Relaxed structures: Im-3m Ta(110) on Im-3m K(110)

8 cells of Ta(110) on 3 of K(110), with [1-10] along [1-1-1]; the film is strained by −1.4% and −1.4% in the plane and +1.6% along its normal. The learned potential PET-MAD placed the film on the substrate, for up to three pairs of terminations. DFT then relaxed up to 6 Å on each side of the interface, with the rest of the substrate held and the rest of the film rigid, and the same atoms of each slab alone.

The interface (K12Ta40), relaxed in r2SCAN+rVV10:
52
Lattice="4.5934 0 0 0 12.9921 0 0 0 38.4" pbc="T T F"
K 1.532 2.164 7.34
K 0.001 6.495 7.34
K 3.063 10.825 7.34
K 0 0 11.084
K 3.062 4.331 11.084
K 1.531 8.661 11.084
K 1.524 2.227 14.644
K 4.518 6.53 14.653
K 3.024 10.876 14.752
K 0.351 0.179 18.539
K 2.967 4.43 18.538
K 1.104 8.697 18.535
Ta 2.797 1.11 21.808
Ta 0.5 2.725 21.8
Ta 0.507 5.98 21.799
Ta 2.803 7.591 21.812
Ta 2.794 10.849 21.798
Ta 2.797 4.349 21.878
Ta 0.495 9.228 21.862
Ta 0.503 12.462 21.866
Ta 0.501 1.108 24.135
Ta 2.798 2.722 24.14
Ta 0.503 4.351 24.125
Ta 2.799 5.979 24.14
Ta 0.502 7.594 24.135
Ta 2.798 9.223 24.125
Ta 0.5 10.846 24.148
Ta 2.797 12.471 24.125
Ta 2.798 1.103 26.471
Ta 0.502 2.727 26.471
Ta 2.798 4.351 26.471
Ta 0.502 5.975 26.471
Ta 2.798 7.599 26.471
Ta 0.502 9.223 26.471
Ta 2.798 10.847 26.471
Ta 0.502 12.471 26.471
Ta 0.503 1.102 28.863
Ta 2.8 2.726 28.863
Ta 0.503 4.35 28.863
Ta 2.8 5.974 28.863
Ta 0.503 7.598 28.863
Ta 2.8 9.222 28.863
Ta 0.503 10.846 28.863
Ta 2.8 12.47 28.863
Ta 2.804 1.101 31.109
Ta 0.507 2.725 31.109
Ta 2.804 4.349 31.109
Ta 0.507 5.973 31.109
Ta 2.804 7.597 31.109
Ta 0.507 9.221 31.109
Ta 2.804 10.845 31.109
Ta 0.507 12.469 31.109

The strained slab of Im-3m Ta(110) alone (Ta40), relaxed in r2SCAN+rVV10:
40
Lattice="4.5934 0 0 0 12.9921 0 0 0 22.4" pbc="T T F"
Ta 2.81 1.099 6.583
Ta 0.513 2.723 6.583
Ta 2.81 4.347 6.583
Ta 0.512 5.971 6.583
Ta 2.809 7.595 6.583
Ta 0.513 9.219 6.583
Ta 2.81 10.843 6.583
Ta 0.514 12.467 6.583
Ta 0.514 1.099 8.853
Ta 2.811 2.723 8.853
Ta 0.514 4.347 8.853
Ta 2.81 5.971 8.853
Ta 0.513 7.595 8.853
Ta 2.81 9.219 8.853
Ta 0.514 10.843 8.853
Ta 2.811 12.467 8.853
Ta 2.81 1.099 11.201
Ta 0.514 2.723 11.201
Ta 2.81 4.347 11.201
Ta 0.514 5.971 11.201
Ta 2.81 7.595 11.201
Ta 0.514 9.219 11.201
Ta 2.81 10.843 11.201
Ta 0.514 12.467 11.201
Ta 0.515 1.098 13.594
Ta 2.812 2.722 13.594
Ta 0.515 4.346 13.594
Ta 2.812 5.97 13.594
Ta 0.515 7.594 13.594
Ta 2.812 9.218 13.594
Ta 0.515 10.842 13.594
Ta 2.812 12.466 13.594
Ta 2.816 1.097 15.839
Ta 0.519 2.721 15.839
Ta 2.816 4.345 15.839
Ta 0.519 5.969 15.839
Ta 2.816 7.593 15.839
Ta 0.519 9.217 15.839
Ta 2.816 10.841 15.839
Ta 0.519 12.465 15.839
